Relaxed structures from a DFT study of these cases:
- a Ga vacancy near the interface of amorphous Al2O3 on amorphous InGa3Zn2O8
- a Ga vacancy with added 3 H near the interface of amorphous Al2O3 on amorphous InGa3Zn2O8

They can include metastable forms and reference structures, such as a clean host or a free molecule. Learned potentials proposed many of the starting structures, and made any amorphous part.

A periodic cell (Al52Ga29H3In10O158Zn20, charge +2), relaxed in HSE06:
272
Lattice="11 0 0 0 11 0 0 0 25.3497" pbc="T T T"
Ga 8.366 3.844 0.15
O 7.833 9.356 0.191
O 0.284 9.876 0.237
In 2.546 3.901 0.42
Zn 7.455 0.307 0.643
Zn 3.607 0.692 0.711
O 5.629 7.161 0.661
Ga 9.576 9.089 0.834
Ga 5.572 5.237 0.995
O 8.931 5.429 0.999
Ga 3.474 7.307 1.017
O 3.71 5.448 1.145
In 10.949 6.17 1.126
O 5.818 3.214 1.23
O 1.528 7.698 1.151
O 9.092 2.748 1.457
Zn 0.037 2.858 1.581
O 0.386 0.966 1.707
O 2.987 2.307 1.727
Zn 1.463 9.647 1.831
O 3.242 10.261 1.951
O 8.98 10.531 2.055
O 6.302 0.424 2.228
O 9.838 7.766 2.196
O 0.741 4.505 2.263
Zn 8.232 6.361 2.575
Ga 6.078 2.167 2.678
O 3.973 7.814 2.791
O 5.997 5.554 2.855
Ga 10.263 0.387 3.05
Zn 8.89 3.501 3.146
O 7.287 7.947 3.157
In 7.308 9.981 3.361
Ga 2.853 2.024 3.509
Ga 5.627 7.333 3.501
O 0.34 9.82 3.507
Ga 3.881 9.901 3.598
O 0.975 6.807 3.84
Ga 10.653 8.05 3.815
O 4.678 2.624 3.925
Zn 4.737 4.649 3.949
O 7.344 2.558 3.967
Ga 1.183 4.905 3.998
O 8.914 5.174 3.999
O 9.974 1.829 4.212
O 2.983 0.451 4.449
Zn 2.822 7.165 4.376
O 5.502 9.631 4.373
O 1.688 2.982 4.524
O 3.031 5.223 4.589
O 8.635 10.67 4.836
Zn 1.517 10.155 4.966
O 3.071 8.924 5.093
Ga 8.273 1.474 5.218
O 5.176 7.138 5.342
O 9.973 8.058 5.482
Ga 5.491 2.492 5.633
Zn 10.882 2.764 5.727
O 0.38 4.78 5.708
O 6.02 4.279 5.777
In 8.081 4.742 5.787
O 6.585 1.107 6.032
Ga 4.837 8.871 6.09
In 2.347 4.005 6.415
O 8.799 2.808 6.495
Zn 10.699 6.453 6.508
In 8.855 9.41 6.497
Zn 2.909 0.632 6.695
O 3.97 2.442 6.747
Zn 5.048 5.766 6.697
O 1.166 10.661 6.722
O 6.847 9.053 6.935
O 4.555 10.508 7.025
O 8.901 5.961 7.179
O 1.045 2.607 7.322
O 1.223 7.419 7.261
Ga 6.404 10.916 7.543
O 3.456 5.191 7.588
Ga 0.989 9.145 7.735
O 8.45 0.166 7.825
O 4.303 8.198 8.024
Zn 2.786 6.855 8.248
O 10.128 9.152 8.284
O 6 6.037 8.384
In 8.113 2.388 8.548
O 6.131 1.52 8.646
Ga 4.427 2.153 8.551
In 6.38 8.003 8.772
O 3.31 0.768 8.872
Zn 8.364 5.377 8.907
Ga 3.936 9.886 8.931
Ga 0.284 2.837 8.953
O 2.015 9.527 9.189
O 9.694 3.681 9.285
O 6.021 10.006 9.278
Ga 9.531 10.786 9.361
O 7.141 3.971 9.469
O 10.901 1.06 9.564
Ga 5.542 4.789 9.639
O 4.237 3.462 9.823
O 8.149 7.269 9.776
Ga 9.886 7.992 9.799
Zn 1.659 0.295 9.87
O 1.292 3.854 10.12
O 10.987 6.651 10.146
O 2.732 6.785 10.238
O 8.267 0.989 10.29
H 1.762 6.843 10.402
Zn 6.357 0.474 10.505
O 9.76 9.534 10.797
Ga 2.754 3.204 10.95
O 4.017 9.628 10.883
In 10.575 4.967 11.185
O 5.542 7.115 11.234
O 5.327 5.684 11.293
Ga 3.765 7.887 11.261
O 2.369 1.414 11.379
Zn 7.824 6.999 11.732
In 9.405 1.631 11.808
O 5.486 1.109 12.061
O 8.592 5.302 12.108
O 10.534 3.192 12.226
Zn 3.924 -0.001 12.28
O 10.742 0.244 12.538
O 3.309 3.882 12.56
Ga 10.117 9.426 12.756
Ga 1.329 1.063 12.878
H 2.157 8.193 12.937
O 8.389 8.42 12.874
O 3.09 7.818 12.96
Zn 4.976 4.73 13.062
O 0.501 8.286 13.134
O 0.35 5.411 13.22
H 2.85 3.484 13.318
O 6.561 3.641 13.335
O 8.282 1.464 13.548
Ga 6.426 1.758 13.5
O 2.447 10.792 13.535
Al 8.072 4.543 13.617
Al -0.001 3.811 13.879
O 1.225 2.483 13.998
Al 0.509 6.877 14.155
O 6.467 10.461 14.151
Ga 7.359 8.904 14.273
O 4.571 5.945 14.511
O 9.362 3.82 14.605
O 9.639 10.028 14.593
O 7.601 5.841 14.741
Al 3.585 7.424 14.672
Ga 9.265 0.797 14.998
O 2.046 6.56 15.059
O 5.552 1.696 15.206
O 6.05 7.871 15.19
Al 2.232 10.356 15.23
O 3.448 9.083 15.269
O 3.156 3.52 15.526
O 10.323 7.203 15.455
Al 5.974 6.063 15.579
Al 6.253 0.144 15.737
O 0.639 4.138 15.736
Al 1.488 2.424 15.81
Al 2.24 4.996 15.841
O 2.376 0.922 16.024
O 10.49 1.819 16
Al 8.717 6.566 15.964
Al 10.132 8.962 15.976
O 0.799 9.633 16.038
O 8.335 8.416 16.076
O 7.938 0.383 16.233
Al 4.701 2.956 16.196
Al 9.779 3.509 16.411
O 5.802 4.375 16.423
O 5.679 9.857 16.762
Al 6.707 8.368 16.876
Al 4.113 9.137 16.92
O 9.038 5.121 16.951
O 8.072 2.878 17.086
O 6.977 6.496 17.14
O 4.184 7.405 17.081
Al 7.326 4.454 17.365
O 2.507 5.224 17.55
O 2.948 10.165 17.605
Al 7.988 1.273 17.748
O 4.379 2.057 17.671
O 1.604 2.539 17.74
Al 1.231 9.595 17.794
Al 2.784 1.015 17.893
O 10.319 9.103 18.104
O 10.408 3.447 18.216
Al 2.917 6.832 18.158
O 1.515 7.905 18.205
Al 1.241 4.26 18.441
O 6.544 0.628 18.459
Al 0.02 1.772 18.521
O 0.993 0.193 18.568
O 9.465 0.829 18.567
O 0.216 5.692 18.621
O 6.999 8.551 18.591
Al 9.549 5.037 18.943
Al 7.367 6.827 19.004
O 9.114 6.855 19.042
Al 10.873 7.405 18.96
O 7.548 4.822 19.087
Al 5.175 1.566 19.239
Al 9.575 10.239 19.361
O 3.463 0.921 19.637
O 4.722 9.323 19.564
Al 6.432 9.994 19.604
O 3.533 6.713 19.778
O 2.006 4.203 20.095
O 6.039 6.442 20.123
O 0.594 1.884 20.229
O 6.044 2.887 20.164
O 8.097 10.215 20.267
Al 1.096 0.14 20.468
Al 6.207 4.68 20.551
Al 4.949 7.821 20.582
O 2.195 9.729 20.582
O 5.703 0.433 20.692
O 9.855 4.688 20.662
O 0.281 7.466 20.678
Al 3.87 10.463 20.674
O 10.575 10.279 20.771
Al 3.031 5.462 20.879
Al 1.423 2.979 21.259
O 4.457 4.564 21.424
O 6.351 8.771 21.358
Al 6.65 1.766 21.508
Al 0.137 5.786 21.538
Al 1.813 8.139 21.524
O 8.327 2.338 21.924
O 1.885 6.242 21.948
O 3.685 8.188 21.855
Al 7.735 9.637 21.905
O 7.268 4.858 22.029
Al 8.941 4.176 22.108
O 1.097 0.411 22.271
O 2.784 2.41 22.275
O 0.527 3.975 22.354
O 3.98 10.895 22.503
Al 10.73 10.172 22.585
Al 4.222 3.345 22.683
O 9.197 9.045 22.707
O 7.203 0.138 22.849
O 9.866 5.972 22.774
O 5.696 2.403 22.868
O 0.93 8.828 23.02
Al 2.567 0.787 23.063
Al 6.646 5.745 23.436
O 5.104 6.425 23.353
Al 8.587 1.458 23.463
Al 9.335 7.443 23.503
Al 4.286 7.921 23.465
Al 5.466 10.836 23.507
O 10.039 0.481 23.863
O 9.352 3.623 23.87
Al 0.116 3.926 24.023
O 7.657 7.109 23.97
O 5.502 9.141 24.047
O 4.109 3.451 24.44
O 2.188 0.489 24.72
O 3.003 8.044 24.658
O 7.569 1.94 24.848
Al 5.767 2.599 24.785
O 6.681 4.559 24.804
Al 1.159 8.38 24.752
O 5.211 0.837 24.948
O 10.361 7.694 24.924
O 0.647 2.563 25.011
O 0.985 5.123 24.958
Al 6.65 8.174 25
Al 0.466 0.725 25.198

A periodic cell (Al52Ga29H3In10O158Zn20, charge +1, net moment 1 μB), relaxed in HSE06:
272
Lattice="11 0 0 0 11 0 0 0 25.3497" pbc="T T T"
Ga 8.382 3.844 0.151
O 7.846 9.358 0.209
O 0.304 9.879 0.24
In 2.577 3.923 0.391
Zn 7.479 0.321 0.656
Zn 3.628 0.673 0.724
O 5.654 7.159 0.67
Ga 9.597 9.092 0.838
Ga 5.589 5.247 1.03
O 8.945 5.432 0.989
Ga 3.495 7.33 1.038
O 3.728 5.462 1.143
In 10.963 6.178 1.142
O 5.84 3.232 1.242
O 1.543 7.694 1.165
O 9.14 2.738 1.427
Zn 0.084 2.856 1.569
O 0.43 0.965 1.711
O 3.013 2.325 1.68
Zn 1.489 9.664 1.838
O 3.333 10.098 1.793
O 9.004 10.539 2.055
O 6.324 0.451 2.243
O 9.853 7.776 2.203
O 0.742 4.509 2.268
Zn 8.248 6.359 2.575
Ga 6.085 2.193 2.702
O 3.986 7.776 2.827
O 6.007 5.562 2.895
Ga 10.299 0.38 3.049
Zn 8.953 3.466 3.126
O 7.307 7.935 3.17
In 7.315 9.972 3.343
Ga 2.86 2.055 3.462
O 0.376 9.83 3.509
Ga 3.911 9.844 3.504
Ga 5.645 7.347 3.578
Ga 10.658 8.086 3.83
O 4.672 2.644 3.929
O 0.949 6.805 3.874
O 7.372 2.602 3.963
Zn 4.749 4.677 4.011
Ga 1.168 4.903 4
O 8.95 5.15 3.966
O 3.013 0.406 4.18
O 9.971 1.814 4.196
O 5.508 9.578 4.348
Zn 2.8 7.169 4.415
O 1.689 2.961 4.518
O 3.006 5.224 4.582
O 8.593 10.668 4.84
Zn 1.637 10.276 4.94
O 3.072 8.939 5.076
Ga 8.239 1.464 5.211
O 5.162 7.136 5.395
O 9.895 8.065 5.459
Ga 5.385 2.466 5.673
Zn 10.851 2.755 5.719
O 0.364 4.74 5.713
In 8.014 4.668 5.689
O 5.954 4.262 5.801
O 6.534 1.113 6.004
Ga 4.78 8.911 6.116
In 2.332 4.043 6.4
Zn 10.627 6.433 6.449
O 8.801 2.788 6.463
In 8.747 9.391 6.493
O 0.925 10.695 6.606
O 3.893 2.493 6.783
Zn 5.042 5.784 6.788
O 6.756 9.096 7.003
O 4.447 10.59 7.022
Zn 2.38 0.903 7.1
O 8.834 5.913 7.062
O 1.155 7.418 7.163
O 1.081 2.517 7.304
Ga 6.307 10.96 7.539
O 3.387 5.246 7.58
Ga 0.859 9.143 7.596
O 8.417 0.19 7.816
O 4.245 8.229 7.985
Zn 2.707 6.914 8.216
O 10.042 9.107 8.239
In 8.143 2.396 8.54
O 5.971 6.035 8.478
O 6.109 1.599 8.616
Ga 4.407 2.255 8.579
Zn 8.097 5.527 8.738
Ga 3.858 9.985 8.812
O 3.198 0.928 8.919
In 6.221 8.06 8.92
Ga 0.356 2.69 9.001
O 1.965 9.585 8.955
O 9.775 3.539 9.272
O 5.844 10.119 9.291
Ga 9.529 10.762 9.309
O 7.207 3.986 9.466
O 10.978 0.927 9.581
O 8.085 7.286 9.731
Ga 5.63 4.814 9.85
Ga 9.823 7.928 9.765
O 4.273 3.518 9.905
Zn 1.726 0.129 10.106
O 1.345 3.779 10.107
O 10.943 6.601 10.104
O 2.676 6.867 10.193
O 8.262 0.943 10.281
H 1.71 6.843 10.384
Zn 6.318 0.561 10.484
O 9.796 9.503 10.729
O 3.612 9.856 10.83
Ga 2.778 3.196 11.029
O 5.501 7.814 11.004
In 10.489 4.864 11.066
Ga 3.675 8.059 11.159
O 5.772 5.73 11.435
O 2.372 1.418 11.504
Zn 7.556 6.806 11.659
In 9.405 1.549 11.807
O 5.467 1.17 12.057
O 10.534 3.108 12.18
O 8.656 5.281 12.151
Zn 3.914 0.073 12.342
O 10.745 0.165 12.569
O 3.385 3.94 12.597
Ga 10.042 9.346 12.622
O 8.286 8.368 12.676
O 2.992 7.853 12.86
H 2.058 8.234 12.857
Ga 1.322 0.987 12.977
Zn 5.077 4.834 13.023
O 0.427 5.294 13.08
O 0.443 8.255 13.082
H 2.981 3.57 13.396
O 6.587 3.631 13.376
O 8.275 1.413 13.546
Ga 6.418 1.772 13.515
Al 8.089 4.542 13.643
O 2.465 10.747 13.646
Al 10.989 3.754 13.81
O 1.191 2.441 14.031
Al 0.51 6.758 13.975
Ga 7.301 9.021 14.013
O 6.355 10.54 14.098
O 4.679 6.117 14.459
Al 3.483 7.395 14.522
O 9.426 9.914 14.46
O 9.386 3.788 14.595
O 7.61 5.793 14.807
Ga 9.243 0.742 14.992
O 2.021 6.486 14.958
O 5.546 1.721 15.233
O 10.312 7.07 15.226
O 6.379 7.976 15.22
O 3.489 8.98 15.261
Al 2.291 10.305 15.37
O 3.155 3.539 15.509
Al 5.999 6.171 15.638
Al 6.214 0.152 15.737
O 0.617 4.111 15.749
Al 10.183 8.823 15.662
Al 1.476 2.417 15.824
Al 2.193 4.979 15.849
O 2.371 0.932 16.047
O 10.461 1.759 16.004
Al 8.758 6.542 15.988
O 0.729 9.596 16.039
O 7.917 0.33 16.225
Al 4.699 2.993 16.214
Al 9.786 3.486 16.405
O 5.782 4.422 16.45
O 8.658 8.325 16.41
O 5.71 9.843 16.77
Al 6.95 8.478 16.893
Al 4.177 9.041 16.921
O 9.063 5.101 16.979
O 8.065 2.859 17.066
O 4.265 7.323 17.114
O 7.009 6.528 17.178
Al 7.332 4.455 17.356
O 2.495 5.209 17.547
O 2.922 10.098 17.461
Al 8.009 1.25 17.738
O 4.377 2.064 17.677
O 1.605 2.543 17.745
Al 1.176 9.54 17.842
Al 2.775 0.991 17.892
O 10.406 3.422 18.227
Al 2.961 6.797 18.164
O 1.557 7.85 18.189
O 10.46 9.094 18.44
O 6.564 0.626 18.471
Al 0.035 1.754 18.531
Al 1.236 4.252 18.459
O 1.059 0.199 18.569
O 9.483 0.801 18.576
O 7.058 8.592 18.637
O 0.216 5.679 18.66
Al 9.55 5.02 18.974
Al 7.387 6.846 19.009
Al 10.885 7.401 19.038
O 7.553 4.787 19.091
O 9.123 6.819 19.137
Al 5.186 1.555 19.235
Al 9.586 10.247 19.46
O 3.485 0.872 19.615
O 4.732 9.308 19.562
Al 6.447 9.996 19.644
O 3.556 6.699 19.796
O 2.027 4.199 20.106
O 6.066 6.443 20.129
O 0.622 1.881 20.236
O 6.049 2.87 20.174
O 8.095 10.263 20.337
Al 1.114 0.139 20.495
Al 6.236 4.673 20.536
Al 4.967 7.81 20.587
O 2.195 9.715 20.595
O 5.701 0.423 20.703
O 9.884 4.649 20.691
O 0.315 7.428 20.747
Al 3.882 10.437 20.688
Al 3.055 5.452 20.895
O 10.569 10.362 20.867
Al 1.457 2.968 21.268
O 4.49 4.564 21.42
O 6.361 8.777 21.373
Al 6.664 1.747 21.51
Al 0.176 5.751 21.578
Al 1.833 8.126 21.559
O 8.338 2.325 21.922
O 3.706 8.2 21.863
Al 7.746 9.634 21.949
O 7.283 4.852 22.032
O 1.933 6.223 21.992
Al 8.941 4.151 22.108
O 1.141 0.428 22.3
O 2.833 2.405 22.265
O 0.582 3.968 22.373
O 4.005 10.885 22.518
Al 10.756 10.192 22.637
Al 4.263 3.346 22.673
O 9.216 9.039 22.739
O 9.898 5.941 22.813
O 7.215 0.136 22.879
O 5.726 2.397 22.875
O 0.957 8.838 23.045
Al 2.611 0.797 23.081
O 5.126 6.429 23.345
Al 6.664 5.743 23.438
Al 8.615 1.484 23.479
Al 9.362 7.429 23.514
Al 4.306 7.921 23.474
Al 5.486 10.836 23.528
O 10.059 0.493 23.888
O 9.367 3.581 23.862
Al 0.126 3.928 24.029
O 7.678 7.106 23.974
O 5.522 9.139 24.063
O 4.14 3.466 24.426
O 2.214 0.497 24.729
O 3.02 8.028 24.663
Al 5.786 2.61 24.793
O 6.701 4.559 24.806
Al 1.184 8.377 24.772
O 7.582 1.948 24.86
O 10.383 7.693 24.936
O 5.228 0.848 24.957
O 0.673 2.565 25.005
O 0.99 5.125 24.968
Al 6.673 8.17 25.011
Al 0.496 0.73 25.203

A periodic cell (Al52Ga29H3In10O158Zn20), relaxed in HSE06:
272
Lattice="11 0 0 0 11 0 0 0 25.3497" pbc="T T T"
Ga 8.364 3.916 0.22
O 7.855 9.348 0.222
O 0.272 9.886 0.265
In 2.521 3.883 0.404
Zn 7.518 0.291 0.683
Zn 3.59 0.67 0.664
O 5.605 7.181 0.725
Ga 5.532 5.225 0.949
Ga 9.574 9.064 0.921
Ga 3.422 7.317 0.987
O 3.676 5.452 1.124
O 5.777 3.171 1.196
O 8.936 5.466 1.162
In 10.966 6.167 1.236
O 1.498 7.699 1.176
O 8.979 2.84 1.599
O 0.342 0.977 1.72
O 2.97 2.291 1.672
Zn 10.926 2.866 1.656
O 3.281 10.115 1.746
Zn 1.439 9.679 1.871
O 8.974 10.516 2.137
O 6.278 0.335 2.187
O 0.74 4.465 2.35
O 9.869 7.775 2.326
Ga 6.041 2.079 2.61
O 5.978 5.495 2.786
Zn 8.3 6.4 2.787
O 3.913 7.808 2.757
Ga 10.29 0.359 3.109
O 7.237 7.985 3.106
Zn 8.67 3.667 3.27
Ga 5.6 7.274 3.301
Ga 2.825 2.002 3.453
Ga 3.843 9.864 3.459
In 7.28 9.991 3.469
O 0.373 9.816 3.577
O 7.282 2.421 3.932
O 4.654 2.516 3.865
Zn 4.778 4.553 3.917
O 0.961 6.708 3.897
Ga 10.719 8.055 3.951
O 2.86 0.343 4.141
Ga 1.273 4.801 4.087
O 10.011 1.797 4.264
O 8.687 5.217 4.323
Zn 2.809 7.12 4.324
O 5.411 9.754 4.395
O 1.765 2.939 4.576
O 3.112 5.187 4.697
O 2.951 8.909 5.031
O 8.608 10.649 4.957
O 5.116 7.206 5.133
Zn 1.582 10.324 5.105
Ga 8.312 1.496 5.195
Ga 5.472 2.432 5.573
O 5.91 4.23 5.624
O 10.028 7.979 5.62
Zn 10.74 2.847 5.825
O 0.534 4.662 5.833
Ga 4.608 8.83 5.968
O 6.656 1.158 6.141
In 7.825 4.939 6.235
Zn 4.813 5.843 6.4
O 8.781 2.817 6.487
In 2.436 3.835 6.554
Zn 10.75 6.301 6.582
In 9.155 9.546 6.692
O 0.559 10.254 6.686
O 4.051 2.421 6.764
O 4.572 10.393 7.023
O 7.12 9.138 7.196
O 0.956 2.386 7.405
O 1.367 7.029 7.412
Ga 6.344 10.785 7.368
O 9.209 5.692 7.509
O 6.344 5.977 7.613
Zn 1.531 0.529 7.775
O 3.671 5.063 7.763
O 4.261 7.995 7.796
Ga 0.883 8.707 7.752
O 8.824 0.185 8.103
In 8.027 2.152 8.445
Ga 4.449 1.869 8.47
O 10.148 8.775 8.458
O 6.123 1.099 8.717
Zn 2.867 6.688 8.701
In 6.277 7.787 8.7
Ga 3.909 9.724 8.706
O 3.171 0.679 8.909
Ga 5.446 4.746 8.884
O 2.067 9.496 8.862
O 7.121 3.932 8.99
Ga 0.324 2.661 9.166
Zn 8.845 5.035 9.264
O 9.608 3.134 9.522
O 0.229 0.804 9.658
O 4.475 3.247 9.683
O 1.558 3.874 9.724
O 5.52 9.603 9.69
Ga 9.574 10.896 9.811
O 5.007 6.246 9.914
Ga 9.593 7.851 9.924
O 7.825 7.377 10.03
Zn 1.888 10.961 10.357
O 10.073 6.167 10.478
O 1.994 6.975 10.528
Zn 6.28 0.208 10.597
O 8.201 0.952 10.591
Ga 2.987 3.234 10.781
H 5.014 6.187 10.873
O 9.867 9.44 10.999
In 0.904 5.324 11.221
O 3.003 9.751 11.332
O 2.335 1.639 11.473
H 6.055 8.08 11.462
In 9.085 2.562 11.684
Zn 8.131 6.374 11.776
Ga 2.274 8.196 11.869
O 10.941 3.479 11.996
O 2.975 4.521 12.033
O 5.266 1.023 12.06
O 8.174 4.497 12.131
O 6.007 7.532 12.254
Zn 3.61 0.162 12.513
H 4.46 7.55 12.674
Ga 1.027 1.566 12.82
O 10.238 1.07 12.871
Ga 9.97 9.128 12.866
O 8.587 7.864 13.03
O 0.71 8.307 13.014
O 3.562 7.555 13.101
O 0.507 5.644 13.304
Ga 6.096 1.932 13.387
O 1.929 0.082 13.529
Zn 4.116 4.48 13.489
O 7.942 2.181 13.582
O 5.907 3.761 13.604
Al 0.015 4.034 13.705
Ga 6.899 8.415 13.664
Al 7.784 4.102 13.811
O 6.675 10.188 13.826
O 1.227 2.831 14.101
Al 0.691 7.039 14.29
O 9.757 10.019 14.467
Ga 9.469 0.939 14.634
O 9.504 4.009 14.606
O 7.505 5.649 14.746
O 4.238 5.744 15.022
Al 3.742 7.544 14.952
O 5.507 1.44 15.119
O 5.829 7.657 15.069
O 3.394 9.361 15.133
Al 2.024 10.511 15.162
O 2.099 6.778 15.25
O 10.36 7.295 15.378
Al 6.494 10.958 15.361
O 3.254 3.47 15.526
Al 5.908 5.816 15.614
Al 8.784 6.513 15.729
O 8.101 0.43 15.936
O 10.546 1.907 15.938
Al 1.503 2.551 15.856
Al 2.564 5.122 15.873
Al 10.006 9.006 15.984
O 2.327 0.985 16.063
Al 4.769 2.775 16.143
O 0.841 4.298 16.132
O 8.295 8.248 16.063
O 0.725 9.678 16.066
Al 9.876 3.587 16.402
O 5.87 4.16 16.452
O 5.782 9.845 16.51
Al 6.639 8.254 16.732
Al 4.116 9.432 16.758
O 9.027 5.203 16.921
O 8.157 2.9 16.987
O 4.075 7.694 16.963
O 6.739 6.412 17.159
Al 7.373 4.437 17.365
Al 8.066 1.25 17.51
O 2.693 5.346 17.613
O 4.402 1.995 17.656
O 2.965 10.242 17.687
O 1.625 2.558 17.82
Al 1.22 9.658 17.791
Al 2.777 1.074 17.927
Al 2.939 7.008 18.145
O 10.259 9.136 18.092
O 10.384 3.491 18.232
Al 1.239 4.374 18.222
O 1.484 7.991 18.24
O 6.626 0.637 18.327
O 9.451 0.843 18.517
O 6.92 8.564 18.459
O 0.965 0.222 18.613
Al 0.015 1.833 18.56
O 0.192 5.769 18.566
Al 7.33 6.858 18.926
Al 10.832 7.461 18.949
Al 9.55 5.087 18.954
O 7.581 4.824 19.079
O 9.073 6.895 19.078
Al 5.234 1.589 19.201
Al 9.555 10.268 19.347
Al 6.47 10.092 19.395
O 4.814 9.384 19.648
O 3.509 0.972 19.667
O 3.557 6.836 19.766
O 1.943 4.285 20.028
O 6.058 2.942 20.125
O 6.049 6.473 20.097
O 8.058 10.084 20.222
O 0.554 1.907 20.277
Al 1.061 0.164 20.493
Al 6.227 4.73 20.523
O 5.823 0.495 20.619
Al 4.991 7.861 20.638
O 2.195 9.766 20.595
O 9.86 4.73 20.676
O 0.272 7.516 20.668
Al 3.866 10.502 20.665
Al 3.016 5.51 20.779
O 10.525 10.323 20.784
Al 1.396 3.077 21.214
O 4.441 4.617 21.374
Al 6.66 1.853 21.474
Al 0.131 5.843 21.521
Al 1.815 8.162 21.526
O 6.327 8.623 21.61
O 1.889 6.266 21.904
O 3.675 8.212 21.885
Al 7.7 9.585 21.887
O 8.334 2.361 21.979
O 7.265 4.892 22.032
Al 8.958 4.24 22.147
O 2.759 2.465 22.238
O 1.09 0.393 22.289
O 0.5 4.006 22.384
O 4.004 10.953 22.471
Al 4.207 3.403 22.647
Al 10.71 10.172 22.597
O 9.179 9.058 22.72
O 5.701 2.473 22.837
O 9.867 6.045 22.761
O 7.196 0.101 22.855
Al 2.564 0.839 23.032
O 0.895 8.818 23.035
Al 6.644 5.768 23.447
O 5.078 6.401 23.44
Al 8.519 1.361 23.456
Al 9.318 7.476 23.545
Al 4.281 7.917 23.483
Al 5.463 10.805 23.506
O 10.019 0.476 23.872
O 9.322 3.788 23.941
O 7.65 7.109 24.036
Al 0.089 3.97 24.057
O 5.448 9.149 24.146
O 4.098 3.481 24.41
O 2.953 8.017 24.639
O 2.155 0.561 24.688
Al 5.758 2.592 24.758
O 6.688 4.582 24.832
Al 1.119 8.378 24.775
O 5.176 0.86 24.892
O 7.58 1.912 24.862
O 0.967 5.146 25.013
O 10.33 7.695 24.988
O 0.558 2.594 25.06
Al 6.637 8.185 25.056
Al 0.44 0.747 25.206
